Crystal record: Au4Sn3Sb (Pmm2)

This crystal was modelled from Au4In3Sb (Pmm2; itself a constructed crystal) by replacing In by Sn.

r2SCAN: meta-GGA DFT (our DFT code), gave the structure
HSE06: hybrid DFT (our DFT code), relaxed for itself
PBEsol: plane-wave DFT (our DFT code), relaxed for itself
PET-OMat-S: machine-learned potential, relaxed for itself

Computing times, on virtual CPUs of a shared AMD EPYC server
Method | k-points | One run
r2SCAN (our DFT code) | 10×9×4 | 2.7 min on 1 CPU
r2SCAN (GPAW) | 10×9×4 | not given
PBEsol (our DFT code) | 10×9×4 | 1.8 min on 1 CPU
MS0 (VASP) | 10×9×4 | not given
r2SCAN+D3(BJ)-ATM (our DFT code) | 10×9×4 | 1.7 min on 1 CPU
HSE06 (our DFT code) | 8×7×3 | 95 s on 6 CPUs
PET-OMat-S | n/a | under 1 s on 1 CPU
One run is the wall time to compute the 8-atom cell from scratch, at fixed geometry with those k-points, plus any analysis of its bands, orbitals and charges, which differs between methods.

A machine-learned potential finds that this structure, once disturbed, distorts and gains at least 11 meV per atom. HSE06 tends to make a metal's bands too wide and its moments too large, so a GGA is often nearer to measurement. The density of states is a broadened average over interpolated bands, and can be 20% or more from the value at the Fermi level itself.

The crystal is orthorhombic (Pmm2). Its primitive cell in extended XYZ format, in Å:
8
Lattice="4.0772 0 0 0 4.0115 0 0 0 10.8944" pbc="T T T"
Sn 0 0 7.996
Sn 0 2.006 4.893
Sn 2.039 0 2.573
Sb 2.039 2.006 10.336
Au 0 0 10.797
Au 0 2.006 2.092
Au 2.039 0 5.382
Au 2.039 2.006 7.537

At 0 K, PBEsol finds a vibration that is very soft or unstable.

Property | Method and value
Formation energy (eV/atom) | r2SCAN gives −0.052, HSE06 gives −0.054, PBEsol gives −0.146, PET-OMat-S gives −0.141
Volume per atom (Å³) | r2SCAN gives 22.27, HSE06 gives 22.19, PBEsol gives 21.65, PET-OMat-S gives 22.95
Density of states within 0.4 eV of E_F (states/eV per atom) | r2SCAN gives 0.42, HSE06 gives 0.36, PBEsol gives 0.43

It has no band gap in r2SCAN. It has none in HSE06 either.